Relaxed structures from a DFT study of an O vacancy in a stack of amorphous Al2O3 between W(110) electrodes

They can include metastable forms and reference structures, such as a clean host or a free molecule. Learned potentials proposed many of the starting structures, and made any amorphous part.

A periodic cell (Al66O98W80), relaxed in HSE06:
244
Lattice="10.3903 0 0 -0.9665 10.9352 0 0.3801 0.9624 27.1778" pbc="T T T"
W 9.986 0.81 0.041
W 4.669 2.249 0.001
W 9.695 3.622 0.003
W 7.046 4.439 0.018
W 4.132 7.747 0.002
W 2.111 0.2 0.085
W 1.896 2.981 0.084
W 6.867 7.117 0.116
W 1.358 8.504 0.119
W 9.205 9.023 0.104
W 6.477 9.874 0.119
W 4.375 5.02 0.173
W 0.735 1.966 2.224
W 8.474 2.646 2.181
W 0.458 4.736 2.191
W 8.23 5.371 2.184
W 2.904 6.776 2.244
W 0.244 7.42 2.235
W 2.667 9.482 2.24
W 7.735 10.853 2.238
W 6.034 0.612 2.269
W 3.407 1.264 2.265
W 5.818 3.331 2.257
W 3.13 3.991 2.251
W 5.572 6.086 2.285
W 7.992 8.102 2.269
W 5.299 8.813 2.277
W -0.008 10.173 2.297
W 2.174 0.255 4.486
W 9.9 0.949 4.498
W 7.253 1.608 4.466
W 4.592 2.305 4.475
W 1.922 2.994 4.47
W 9.66 3.674 4.456
W 7.018 4.346 4.454
W 4.333 5.056 4.474
W 1.684 5.73 4.457
W 9.413 6.417 4.489
W 6.759 7.093 4.486
W 4.098 7.79 4.485
W 1.441 8.46 4.495
W 9.176 9.15 4.507
W 6.521 9.822 4.507
W 3.859 10.51 4.506
W 6.063 0.597 6.749
W 3.381 1.29 6.724
W 0.748 1.946 6.738
W 8.466 2.653 6.717
W 5.797 3.331 6.658
W 3.148 3.999 6.674
W 0.474 4.704 6.687
W 8.194 5.418 6.674
W 5.546 6.05 6.682
W 2.871 6.757 6.728
W 0.214 7.449 6.744
W 5.323 8.796 6.747
W 2.645 9.489 6.734
W 7.969 8.137 6.751
W 0.009 10.158 6.765
W 7.743 10.847 6.75
W 9.61 3.738 8.791
W 1.729 5.64 8.817
W 9.891 0.874 8.93
W 7.2 1.699 8.902
W 4.554 2.206 8.923
W 1.921 3.02 8.927
W 6.99 4.295 8.894
W 4.299 4.99 8.867
W 9.46 6.44 8.928
W 6.791 7.084 8.948
W 4.07 7.657 8.938
W 3.842 10.458 8.922
W 1.52 8.466 9.043
W 9.15 9.181 9.012
W 6.538 9.763 9.019
W 1.295 11.084 9.007
O 0.208 2.499 10.11
O 8.269 0.543 10.329
O 2.919 1.829 10.311
O 0.8 6.831 10.255
O 5.048 9.975 10.446
Al 5.659 3.471 11.115
Al 5.273 6.425 11.125
Al 8.093 4.936 11.174
Al 7.806 7.699 11.269
O 8.574 9.282 11.276
Al 6.095 0.472 11.594
Al 2.145 7.044 11.566
Al 1.97 10.09 11.61
Al 0.121 2.748 11.843
O 6.341 5.001 12.104
O 3.703 6.097 12.111
O 8.757 6.435 12.117
Al 8.043 10.743 12.133
Al 3.038 1.871 12.194
O 6.317 2.164 12.19
O 9.411 4.06 12.163
O 1.75 3.182 12.321
O 4.197 3.343 12.349
O 3.453 11.156 12.36
O 0.994 11.36 12.447
O 9.909 1.274 12.498
O 6.196 7.478 12.548
O 1.324 5.832 12.646
O 1.595 8.563 12.565
O 6.346 10.469 12.625
Al 2.759 4.63 12.828
Al 10.03 5.532 12.955
Al 5.918 9.001 13.472
Al 5.344 2.618 13.695
Al 6.105 5.822 13.671
Al 0.744 0.537 13.759
O 8.846 10.257 13.878
O 4.275 9.303 14.083
Al 0.863 8.555 14.223
O 3.671 1.73 14.262
Al 3.729 11.068 14.405
O 6.104 1.218 14.586
O 0.842 2.18 14.612
O 5.604 4.17 14.595
O 2.893 4.348 14.598
O 9.924 5.096 14.661
O 4.844 6.614 14.753
O 0.885 10.228 14.85
O 8.166 3.073 14.93
O 7.407 5.981 14.887
O 9.711 7.835 14.913
O 6.895 8.613 14.885
Al 9.893 3.34 15.062
O 2.086 7.708 15.174
Al 3.815 8.001 15.211
Al 8.534 9.202 15.25
Al 2.555 2.661 15.388
Al 7.45 1.552 15.768
Al 7.023 4.271 15.839
Al 4.134 4.969 15.842
Al 9.056 6.301 15.792
Al 6.26 7.229 15.98
O 3.362 10.567 16.183
O 9.202 1.247 16.401
Al 1.599 10.472 16.503
O 4.871 8.335 16.628
O 2 1.224 16.692
O 0.299 3.435 16.702
O 6.181 10.947 16.742
O 6.563 2.779 16.763
O 3.521 3.452 16.76
O 5.807 5.487 16.797
O 3.15 6.182 16.9
Al 1.609 7.163 16.861
O 8.321 4.929 17.024
O 8.775 9.64 16.952
Al 0.352 1.706 17.129
O 0.109 6.212 17.108
O 7.685 7.318 17.077
Al 4.793 10.015 17.212
O 1.4 8.903 17.351
Al 9.896 4.614 17.729
Al 7.739 11.02 17.766
Al 6.936 5.872 18.275
Al 8.483 8.431 18.347
Al 6.442 2.577 18.452
Al 3.397 3.164 18.481
Al 3.625 6.509 18.614
O 10.359 0.889 18.67
O 7.789 1.499 18.881
O 4.762 2.052 18.91
O 7.39 9.72 19.025
O 4.679 10.257 18.979
O 6.631 4.236 19.142
O 5.396 6.767 19.059
O 1.845 10.709 19.133
O 9.801 3.73 19.216
Al 1.511 8.81 19.203
O 1.946 2.58 19.325
O 3.463 4.785 19.294
O -0.27 8.32 19.338
O 8.139 6.795 19.399
Al 1.432 0.872 19.7
Al 3.56 11.387 19.759
Al 8.919 2.15 20.13
Al 6.262 10.408 20.259
Al 0.771 3.752 20.441
Al 9.58 6.999 20.399
Al 5.564 7.176 20.743
Al 6.545 4.157 20.894
O 0.158 5.533 20.909
Al 3.603 4.746 21.07
O 1.899 8.801 21.08
O 5.096 11.666 21.09
O 10.387 2.348 21.165
O 7.665 11.484 21.195
O 3.651 0.779 21.305
O 7.698 2.938 21.27
O 5.931 8.83 21.277
O 0.14 10.982 21.253
O 4.91 3.594 21.404
O 3.916 6.507 21.37
O 6.576 5.857 21.461
O 2.169 3.923 21.628
Al 1.656 10.384 21.912
Al 4.77 1.896 22.145
O 9.479 7.475 22.133
Al 2.742 7.644 22.145
Al 10.297 0.922 22.33
Al 7.422 1.366 22.355
Al -0.045 5.901 22.674
O 3.855 8.799 22.905
Al 7.196 6.106 23.096
O 1.578 6.698 23.146
Al 5.748 9.083 23.134
O 8.658 5.139 23.199
O 6.091 2.111 23.324
Al 2.098 3.25 23.305
O 6.403 10.706 23.432
O 1.184 1.696 23.481
O 8.934 1.903 23.486
O 7.202 7.874 23.464
Al 8.92 8.521 23.497
O 9.037 10.309 23.469
O 3.607 2.087 23.622
O 1.858 10.281 23.674
O 0.52 4.396 23.771
Al 9.215 3.652 24.087
O 3.077 4.587 24.06
O 5.783 5.741 24.066
Al 3.411 9.55 24.494
Al 7.773 11.094 24.514
Al 1.361 11.776 24.592
Al 1.791 5.675 24.687
Al 5.091 1.991 24.814
O 9.675 7.635 24.84
O 5.139 8.698 24.874
Al 4.566 4.74 25.067
O 4.025 11.136 25.073
Al 5.799 7.096 25.3
O 8.512 4.053 25.729
O 8.64 1.319 25.943
O 2.809 8.527 25.868
O 7.877 9.761 25.865
W 9.873 7.346 26.663
W 7.619 2.65 27.149
W 2.082 6.647 27.107
W 4.248 11.423 27.154

A periodic cell (Al66O98W80), relaxed in HSE06:
244
Lattice="10.3903 0 0 -0.9665 10.9352 0 0.3801 0.9624 27.1778" pbc="T T T"
W 10 0.82 0.02
W 9.694 3.608 0.011
W 7.056 4.435 0.019
W 4.14 7.755 0.021
W 2.135 0.201 0.063
W 1.896 2.975 0.091
W 6.879 7.113 0.109
W 1.378 8.508 0.107
W 9.225 9.018 0.093
W 6.502 9.868 0.105
W 4.377 5.018 0.171
W 0.749 1.969 2.22
W 8.485 2.644 2.181
W 0.469 4.736 2.195
W 8.239 5.373 2.183
W 2.921 6.781 2.241
W 0.259 7.423 2.232
W 2.68 9.487 2.237
W 7.749 10.851 2.226
W 6.048 0.611 2.259
W 3.418 1.267 2.263
W 5.826 3.332 2.251
W 3.145 3.991 2.256
W 5.585 6.083 2.282
W 8.007 8.103 2.261
W 5.318 8.812 2.276
W 0.003 10.174 2.286
W 2.187 0.257 4.477
W 9.909 0.948 4.492
W 7.261 1.609 4.459
W 4.604 2.306 4.474
W 1.933 2.995 4.467
W 9.67 3.673 4.452
W 7.028 4.347 4.453
W 4.345 5.057 4.474
W 1.695 5.73 4.458
W 9.425 6.416 4.483
W 6.771 7.094 4.483
W 4.109 7.789 4.484
W 1.453 8.461 4.487
W 9.188 9.151 4.497
W 6.531 9.823 4.498
W 3.87 10.51 4.499
W 6.071 0.599 6.742
W 3.388 1.292 6.719
W 0.757 1.947 6.73
W 8.473 2.654 6.71
W 5.805 3.331 6.66
W 3.159 3.998 6.679
W 0.488 4.703 6.682
W 8.202 5.418 6.669
W 5.56 6.049 6.691
W 2.882 6.759 6.73
W 0.23 7.446 6.728
W 7.974 8.134 6.739
W 5.333 8.796 6.742
W 2.653 9.488 6.73
W 7.744 10.851 6.734
W 0.019 10.157 6.752
W 9.612 3.741 8.778
W 1.743 5.637 8.822
W 9.894 0.883 8.913
W 7.197 1.69 8.903
W 4.559 2.193 8.934
W 1.92 3.013 8.926
W 6.998 4.289 8.901
W 4.31 4.991 8.874
W 9.498 6.456 8.91
W 4.085 7.657 8.944
W 9.185 9.191 8.941
W 3.85 10.459 8.904
W 6.802 7.097 8.958
W 6.55 9.768 9.014
W 1.298 11.076 9.004
W 1.539 8.458 9.078
O 0.2 2.501 10.104
O 8.281 0.535 10.34
O 2.898 1.811 10.326
O 0.808 6.793 10.281
O 5.028 9.945 10.44
Al 5.649 3.485 11.112
Al 8.088 7.746 11.072
Al 8.026 4.986 11.181
Al 5.266 6.503 11.16
O 8.693 9.348 11.332
Al 6.023 0.477 11.556
Al 2.118 7.061 11.594
Al 1.864 10.048 11.608
Al 0.06 2.764 11.819
O 3.655 6.068 12.12
Al 7.979 10.78 12.052
Al 2.992 1.835 12.189
O 6.265 2.161 12.209
O 9.367 4.08 12.191
O 6.315 4.993 12.152
O 8.717 6.48 12.168
O 1.693 3.145 12.323
O 4.142 3.337 12.36
O 3.393 11.161 12.372
O 9.846 1.298 12.497
O 0.95 11.32 12.541
O 6.3 10.481 12.608
O 1.289 5.823 12.66
O 5.948 7.434 12.677
O 1.523 8.568 12.658
Al 2.699 4.601 12.768
Al 9.997 5.561 12.936
Al 5.874 9.018 13.452
Al 5.273 2.606 13.677
Al 5.978 5.868 13.661
Al 0.633 0.569 13.756
O 8.79 10.282 13.911
O 4.232 9.321 14.106
O 3.603 1.733 14.263
Al 0.792 8.605 14.306
Al 3.627 11.067 14.396
O 6.016 1.212 14.612
O 0.733 2.192 14.618
O 5.497 4.17 14.636
O 2.749 4.32 14.571
O 9.825 5.147 14.657
O 4.705 6.548 14.841
O 8.087 3.078 14.908
O 6.841 8.647 14.911
Al 9.808 3.384 14.982
O 7.258 5.985 14.966
O 9.635 7.854 14.982
O 0.76 10.183 15.115
O 2.023 7.675 15.201
Al 3.744 8.023 15.188
Al 8.493 9.256 15.277
Al 2.479 2.63 15.372
Al 4.017 4.916 15.679
Al 7.35 1.531 15.765
Al 6.981 4.254 15.785
Al 8.985 6.334 15.78
Al 6.207 7.291 15.984
O 3.235 10.559 16.17
O 9.084 1.181 16.349
O 4.788 8.3 16.638
O 1.933 1.351 16.659
O 0.135 3.442 16.658
O 3.534 3.451 16.723
O 6.518 2.822 16.753
Al 1.589 7.063 16.818
Al 1.535 10.544 16.775
O 6.032 10.953 16.835
Al 0.239 1.713 17.014
O 8.246 4.956 17.038
O 5.659 5.533 16.963
O 3.075 6.108 16.997
O 8.724 9.668 17.005
O 0.069 6.206 17.133
O 7.638 7.336 17.101
Al 4.611 9.998 17.21
O 1.685 8.614 17.638
Al 9.845 4.623 17.723
Al 7.612 11.055 17.783
Al 4.377 5.978 18.16
Al 7.109 5.892 18.295
Al 6.508 2.667 18.442
Al 3.463 3.086 18.436
Al 8.463 8.448 18.355
O 10.212 1.099 18.666
O 1.29 10.814 18.709
O 7.808 1.576 18.835
O 4.887 2.07 18.948
O 4.165 10.095 18.87
O 5.592 6.823 19.088
O 7.393 9.726 19.074
O 6.709 4.295 19.169
O 3.721 4.722 19.234
O 1.979 2.704 19.288
O 9.809 3.835 19.252
Al 1.241 9.149 19.264
O 8.244 6.782 19.392
O -0.355 8.408 19.396
Al 1.296 1.076 19.689
Al 4.072 11.451 19.88
Al 9.029 2.162 20.019
Al 0.825 3.842 20.436
Al 9.617 7.028 20.446
Al 6.735 10.261 20.597
Al 5.633 7.154 20.787
Al 6.657 4.172 20.93
O 0.262 5.612 20.916
O 1.986 8.883 20.92
O 10.535 2.321 21.045
Al 3.677 4.803 21.028
O 5.457 11.438 20.963
O 3.904 0.809 21.236
O 7.775 2.889 21.215
O 0.324 11.047 21.209
O 7.919 11.473 21.23
O 3.944 6.573 21.281
O 4.987 3.673 21.419
O 6.121 8.743 21.361
O 6.662 5.864 21.493
O 2.253 3.969 21.591
Al 1.841 10.466 21.882
O 9.548 7.529 22.145
Al 2.799 7.724 22.089
Al 4.656 2.102 22.242
Al 10.42 0.945 22.336
Al 7.517 1.386 22.35
Al 0.025 5.97 22.725
O 3.884 8.914 22.811
O 1.664 6.792 23.106
O 6.093 2.052 23.233
O 8.729 5.154 23.175
Al 7.275 6.137 23.155
Al 5.836 9.076 23.193
Al 2.112 3.354 23.336
O 6.531 10.703 23.373
O 1.235 1.76 23.45
O 9 1.951 23.452
O 7.306 7.899 23.502
O 9.156 10.335 23.473
O 3.603 2.185 23.644
Al 9.01 8.541 23.568
O 1.915 10.355 23.632
O 0.588 4.445 23.725
O 3.154 4.69 23.995
Al 9.296 3.688 24.12
O 5.831 5.764 24.053
Al 3.461 9.591 24.477
Al 7.868 11.1 24.525
Al 1.334 11.796 24.632
Al 1.943 5.816 24.702
Al 5.157 1.988 24.843
O 9.766 7.555 24.811
O 5.149 8.666 24.799
O 4.114 11.146 25.029
Al 4.616 4.746 25.068
Al 5.797 7.085 25.334
O 8.513 4.082 25.704
O 2.85 8.58 25.84
O 7.918 9.754 25.823
O 8.634 1.321 25.911
W 9.912 7.327 26.679
W 7.64 2.649 27.148
W 2.086 6.651 27.13
W 5.061 3.215 27.164
W 4.269 11.429 27.169

A periodic cell (Al66O98W80), relaxed in HSE06:
244
Lattice="10.3903 0 0 -0.9665 10.9352 0 0.3801 0.9624 27.1778" pbc="T T T"
W 9.98 0.806 0.041
W 4.66 2.242 0.003
W 9.687 3.621 0.005
W 7.033 4.432 0.022
W 4.121 7.747 0
W 2.104 0.198 0.086
W 1.891 2.981 0.085
W 6.854 7.112 0.114
W 1.355 8.505 0.116
W 9.197 9.022 0.103
W 6.471 9.869 0.118
W 4.369 5.018 0.178
W 0.732 1.964 2.224
W 8.471 2.643 2.183
W 0.456 4.733 2.192
W 8.227 5.369 2.185
W 2.902 6.776 2.243
W 0.242 7.418 2.233
W 2.664 9.48 2.24
W 7.733 10.849 2.238
W 6.033 0.609 2.269
W 3.405 1.261 2.266
W 5.815 3.329 2.26
W 3.127 3.988 2.253
W 5.569 6.084 2.285
W 7.99 8.099 2.267
W 5.296 8.81 2.277
W -0.01 10.171 2.296
W 2.175 0.253 4.487
W 9.9 0.946 4.498
W 7.253 1.606 4.466
W 4.592 2.303 4.476
W 1.923 2.991 4.471
W 9.66 3.672 4.456
W 7.019 4.345 4.455
W 4.333 5.055 4.474
W 1.684 5.729 4.457
W 9.413 6.415 4.488
W 6.76 7.091 4.486
W 4.098 7.788 4.486
W 1.441 8.458 4.495
W 9.177 9.148 4.507
W 6.522 9.819 4.506
W 3.86 10.508 4.507
W 6.067 0.595 6.749
W 3.384 1.288 6.725
W 0.751 1.946 6.736
W 8.469 2.652 6.716
W 5.8 3.329 6.658
W 3.151 3.998 6.674
W 0.477 4.703 6.686
W 8.197 5.417 6.673
W 5.549 6.049 6.683
W 2.875 6.756 6.728
W 0.218 7.448 6.744
W 5.326 8.794 6.748
W 2.649 9.488 6.734
W 7.747 10.844 6.75
W 7.973 8.136 6.75
W 0.013 10.157 6.766
W 9.616 3.738 8.79
W 1.734 5.64 8.819
W 9.899 0.875 8.927
W 7.208 1.697 8.9
W 4.561 2.204 8.92
W 1.929 3.02 8.924
W 6.996 4.293 8.892
W 4.305 4.99 8.869
W 9.468 6.441 8.928
W 6.799 7.084 8.948
W 4.074 7.655 8.941
W 3.849 10.457 8.924
W 1.526 8.465 9.044
W 9.157 9.182 9.014
W 6.543 9.761 9.018
W 1.302 11.083 9.01
O 0.219 2.501 10.106
O 8.28 0.545 10.336
O 2.928 1.834 10.311
O 0.807 6.832 10.258
O 5.06 9.977 10.448
Al 5.677 3.479 11.108
Al 5.297 6.428 11.126
Al 8.107 4.942 11.168
Al 7.823 7.702 11.267
O 8.593 9.286 11.267
Al 6.119 0.474 11.591
Al 2.174 7.05 11.557
Al 2 10.088 11.613
Al 0.144 2.754 11.836
O 6.365 5.014 12.102
O 3.731 6.105 12.117
O 8.778 6.44 12.117
Al 8.062 10.755 12.111
Al 3.057 1.88 12.189
O 6.336 2.171 12.18
O 9.431 4.064 12.152
O 1.769 3.191 12.329
O 4.215 3.352 12.343
O 3.48 11.155 12.364
O 1.023 11.362 12.442
O 9.934 1.281 12.494
O 1.351 5.84 12.642
O 6.226 7.485 12.556
O 1.633 8.562 12.577
O 6.371 10.474 12.626
Al 2.787 4.641 12.834
Al 10.058 5.533 12.936
Al 5.948 9.007 13.477
Al 0.771 0.534 13.746
Al 5.368 2.63 13.682
Al 6.126 5.829 13.678
O 8.873 10.26 13.857
O 4.306 9.311 14.084
Al 0.912 8.538 14.239
O 3.696 1.74 14.251
Al 3.755 11.075 14.392
O 6.127 1.228 14.577
O 0.872 2.174 14.611
O 5.649 4.178 14.565
O 2.919 4.369 14.609
O 9.957 5.083 14.644
O 4.874 6.632 14.766
O 0.905 10.219 14.847
O 8.191 3.083 14.92
O 7.441 6.003 14.905
O 9.74 7.828 14.91
O 6.935 8.617 14.893
Al 9.921 3.325 15.05
O 2.126 7.693 15.206
Al 3.848 8.02 15.224
Al 8.576 9.209 15.22
Al 2.589 2.667 15.379
Al 7.468 1.564 15.753
Al 7.043 4.269 15.812
Al 9.118 6.283 15.765
Al 4.12 5.001 15.894
Al 6.288 7.254 15.986
O 3.386 10.572 16.173
O 9.227 1.263 16.376
Al 1.625 10.472 16.497
O 4.915 8.364 16.625
O 2.036 1.226 16.68
O 0.319 3.432 16.695
O 6.201 10.975 16.74
O 6.588 2.789 16.757
O 3.534 3.449 16.756
O 5.81 5.459 16.762
Al 1.669 7.161 16.922
O 8.777 9.643 16.923
O 8.332 4.941 17.038
O 3.201 6.202 17.001
Al 0.387 1.701 17.107
O 0.136 6.205 17.102
O 7.655 7.301 17.186
Al 4.816 10.037 17.211
O 1.403 8.914 17.346
Al 9.921 4.605 17.718
Al 7.763 11.057 17.747
Al 6.863 5.822 18.196
Al 8.488 8.502 18.329
Al 6.434 2.578 18.444
Al 3.383 3.145 18.473
O 10.379 0.857 18.623
Al 3.619 6.521 18.819
O 7.793 1.518 18.894
O 4.762 2.049 18.902
O 7.402 9.77 19.006
O 4.701 10.285 18.973
O 6.635 4.244 19.141
O 5.449 6.761 19.052
O 1.856 10.704 19.13
O 9.79 3.754 19.218
Al 1.531 8.797 19.197
O 1.921 2.565 19.309
O 3.458 4.734 19.284
O -0.289 8.297 19.291
O 7.968 7.027 19.636
Al 1.434 0.855 19.674
Al 3.565 11.387 19.767
Al 8.875 2.205 20.167
Al 6.289 10.491 20.243
Al 0.75 3.756 20.448
Al 9.593 7.076 20.46
Al 6.336 7.323 20.453
Al 6.487 4.172 20.901
O 0.108 5.565 20.921
O 6.051 0.751 21.088
Al 3.546 4.729 21.067
O 1.831 8.802 21.078
O 10.341 2.379 21.183
O 3.646 6.449 21.204
O 6.092 8.89 21.233
O 0.118 11.005 21.24
O 7.648 11.521 21.198
O 3.64 0.77 21.307
O 7.651 2.966 21.289
O 4.872 3.59 21.414
O 6.582 5.856 21.483
O 2.126 3.878 21.633
Al 1.628 10.381 21.906
Al 2.724 7.619 22.093
Al 4.736 1.901 22.155
O 9.485 7.52 22.174
Al 10.274 0.935 22.328
Al 7.391 1.376 22.373
Al -0.06 5.918 22.701
O 3.863 8.792 22.841
Al 7.163 6.088 23.128
Al 5.741 9.065 23.076
O 8.648 5.159 23.23
O 1.547 6.717 23.178
O 6.056 2.11 23.335
Al 2.062 3.243 23.317
O 6.379 10.702 23.424
O 1.154 1.684 23.492
O 8.9 1.913 23.492
O 7.187 7.86 23.465
Al 8.898 8.534 23.541
O 9.014 10.319 23.47
O 3.575 2.076 23.632
O 1.848 10.269 23.665
O 0.501 4.39 23.78
Al 9.198 3.656 24.096
O 3.051 4.575 24.07
O 5.751 5.725 24.083
Al 3.416 9.528 24.457
Al 7.744 11.096 24.511
Al 1.345 11.758 24.59
Al 1.781 5.684 24.687
Al 5.058 1.978 24.823
O 5.115 8.689 24.837
O 9.656 7.642 24.872
Al 4.537 4.729 25.076
O 4.001 11.121 25.074
Al 5.77 7.101 25.295
O 8.497 4.051 25.739
O 8.632 1.317 25.944
O 2.803 8.533 25.862
O 7.87 9.757 25.859
W 9.866 7.34 26.691
W 2.082 6.646 27.111
W 7.611 2.644 27.153
W 4.243 11.416 27.152

A periodic cell (Al66O98W80, net moment 1 μB), relaxed in HSE06:
244
Lattice="10.3903 0 0 -0.9665 10.9352 0 0.3801 0.9624 27.1778" pbc="T T T"
W 9.988 0.812 0.033
W 4.674 2.252 -0.003
W 9.694 3.615 0.006
W 7.049 4.437 0.018
W 4.133 7.751 0.016
W 2.118 0.2 0.077
W 1.893 2.975 0.084
W 6.869 7.113 0.115
W 1.366 8.503 0.114
W 9.211 9.019 0.103
W 6.481 9.874 0.119
W 4.373 5.017 0.172
W 0.738 1.964 2.22
W 8.475 2.643 2.18
W 0.461 4.733 2.189
W 8.231 5.369 2.183
W 2.908 6.774 2.24
W 0.249 7.417 2.231
W 2.669 9.481 2.238
W 7.737 10.851 2.232
W 6.036 0.611 2.264
W 3.409 1.262 2.262
W 5.819 3.329 2.254
W 3.133 3.989 2.252
W 5.575 6.081 2.284
W 7.995 8.099 2.267
W 5.303 8.81 2.277
W -0.007 10.169 2.292
W 2.178 0.252 4.479
W 9.9 0.945 4.494
W 7.253 1.606 4.461
W 4.594 2.303 4.473
W 1.924 2.991 4.466
W 9.662 3.669 4.452
W 7.02 4.343 4.455
W 4.336 5.052 4.474
W 1.687 5.726 4.456
W 9.416 6.412 4.484
W 6.762 7.09 4.485
W 4.101 7.785 4.484
W 1.444 8.456 4.488
W 9.179 9.147 4.499
W 6.522 9.819 4.501
W 3.86 10.506 4.501
W 6.065 0.593 6.742
W 3.38 1.288 6.718
W 0.749 1.942 6.731
W 8.465 2.648 6.713
W 5.799 3.325 6.66
W 3.151 3.994 6.677
W 0.479 4.697 6.681
W 8.195 5.412 6.67
W 5.551 6.044 6.692
W 2.875 6.753 6.728
W 0.222 7.441 6.729
W 7.967 8.129 6.741
W 5.325 8.789 6.744
W 2.647 9.482 6.729
W 7.738 10.844 6.738
W 0.011 10.152 6.754
W 9.607 3.733 8.781
W 1.737 5.632 8.815
W 9.884 0.874 8.92
W 7.194 1.684 8.903
W 4.556 2.19 8.924
W 1.916 3.008 8.922
W 6.992 4.284 8.902
W 4.305 4.987 8.871
W 9.487 6.446 8.91
W 4.084 7.656 8.948
W 3.843 10.456 8.903
W 6.798 7.086 8.96
W 9.176 9.183 8.956
W 6.548 9.761 9.012
W 1.291 11.07 8.999
W 1.531 8.454 9.059
O 0.197 2.491 10.103
O 8.263 0.52 10.345
O 2.908 1.807 10.307
O 0.806 6.794 10.267
O 5.021 9.923 10.43
Al 5.656 3.464 11.115
Al 8.062 7.725 11.1
Al 8.042 4.96 11.188
Al 5.28 6.474 11.162
O 8.687 9.326 11.332
Al 6.049 0.448 11.561
Al 2.12 7.032 11.576
Al 1.914 10.043 11.604
Al 0.07 2.741 11.826
O 3.657 6.049 12.09
Al 7.992 10.751 12.098
Al 3.002 1.833 12.171
O 6.278 2.137 12.199
O 9.375 4.06 12.177
O 6.327 4.968 12.153
O 8.729 6.453 12.167
O 1.708 3.14 12.301
O 4.16 3.317 12.351
O 3.419 11.124 12.365
O 9.865 1.274 12.5
O 0.958 11.325 12.462
O 1.56 8.534 12.61
O 6.301 10.438 12.61
O 1.289 5.813 12.658
O 5.984 7.406 12.658
Al 2.709 4.591 12.762
Al 10 5.525 12.96
Al 5.872 8.975 13.461
Al 0.682 0.526 13.746
Al 5.296 2.596 13.684
Al 6.017 5.841 13.676
O 8.775 10.283 13.919
O 4.24 9.288 14.119
O 3.629 1.699 14.261
Al 0.814 8.54 14.251
Al 3.695 11.049 14.392
O 2.784 4.301 14.54
O 6.061 1.212 14.603
O 0.786 2.165 14.615
O 5.52 4.152 14.648
O 9.847 5.104 14.675
O 4.738 6.55 14.826
O 8.124 3.058 14.928
O 9.647 7.837 14.936
O 6.839 8.599 14.907
O 0.827 10.205 14.889
Al 9.853 3.338 15.046
O 7.285 5.952 14.975
Al 3.756 7.994 15.228
O 2.025 7.719 15.251
Al 8.48 9.215 15.263
Al 2.494 2.615 15.354
Al 4.012 4.923 15.691
Al 7.404 1.53 15.775
Al 7.003 4.227 15.815
Al 9.014 6.319 15.802
Al 6.218 7.244 16.01
O 3.325 10.56 16.19
O 9.15 1.239 16.419
Al 1.57 10.475 16.513
O 1.956 1.226 16.69
O 0.232 3.434 16.697
O 3.485 3.437 16.697
O 4.806 8.297 16.679
O 6.542 2.786 16.782
O 6.128 10.928 16.755
O 3.085 6.129 16.899
Al 1.592 7.154 16.947
O 8.265 4.929 17.049
O 5.636 5.554 16.98
O 8.744 9.646 16.972
Al 0.307 1.705 17.133
O 0.066 6.224 17.13
O 7.66 7.317 17.097
Al 4.734 10.007 17.235
O 1.459 8.913 17.462
Al 9.869 4.618 17.74
Al 7.682 11.021 17.775
Al 4.295 6.083 18.185
Al 7.093 5.867 18.318
Al 3.405 3.121 18.414
Al 8.456 8.454 18.368
Al 6.445 2.586 18.477
O 10.306 0.953 18.708
O 7.765 1.482 18.886
O 4.764 2.042 18.882
O 7.343 9.721 19.031
O 4.602 10.24 18.995
O 5.603 6.819 19.102
O 9.785 3.759 19.238
O 6.686 4.242 19.163
O 3.705 4.726 19.206
O 1.754 10.856 19.157
O 1.933 2.683 19.273
Al 1.339 9.067 19.275
O 8.271 6.769 19.381
O -0.337 8.451 19.388
Al 1.342 1.035 19.821
Al 3.537 11.414 19.764
Al 8.966 2.108 20.091
Al 6.262 10.424 20.294
Al 0.79 3.808 20.426
Al 9.654 7.041 20.417
Al 5.588 7.193 20.793
Al 6.624 4.168 20.924
O 0.21 5.561 20.913
Al 3.68 4.758 21.003
O 1.944 8.845 21.03
O 6.084 0.759 21.089
O 10.52 2.267 21.058
O 7.696 11.484 21.188
O 3.669 0.818 21.318
O 7.787 2.942 21.261
O 3.943 6.523 21.326
O 5.948 8.853 21.291
O 0.157 10.944 21.285
O 4.978 3.608 21.4
O 6.63 5.875 21.476
O 2.231 3.953 21.571
Al 1.696 10.415 21.939
O 9.546 7.507 22.137
Al 2.776 7.662 22.117
Al 4.826 1.916 22.154
Al 10.342 0.918 22.37
Al 7.483 1.389 22.365
Al 0 5.929 22.693
O 3.865 8.829 22.881
Al 7.243 6.13 23.123
O 1.625 6.729 23.13
Al 5.786 9.102 23.147
O 8.708 5.16 23.2
O 6.154 2.138 23.324
Al 2.164 3.285 23.274
O 1.254 1.723 23.444
O 7.253 7.904 23.434
O 6.447 10.727 23.426
O 9.009 1.927 23.461
Al 8.965 8.536 23.511
O 9.077 10.324 23.493
O 3.667 2.119 23.612
O 0.575 4.409 23.732
O 1.885 10.301 23.686
O 3.131 4.621 24.023
Al 9.273 3.674 24.102
O 5.819 5.76 24.064
Al 3.44 9.56 24.495
Al 7.801 11.082 24.537
Al 2.375 0.877 24.602
Al 1.86 5.707 24.683
Al 5.146 2.002 24.82
O 9.703 7.616 24.831
O 5.161 8.696 24.842
Al 4.602 4.741 25.062
O 4.063 11.146 25.053
Al 5.787 7.096 25.319
O 8.52 4.062 25.715
O 8.636 1.321 25.927
O 2.83 8.54 25.862
O 7.884 9.752 25.863
W 9.886 7.34 26.667
W 7.624 2.65 27.145
W 2.084 6.646 27.108
W 4.252 11.427 27.154
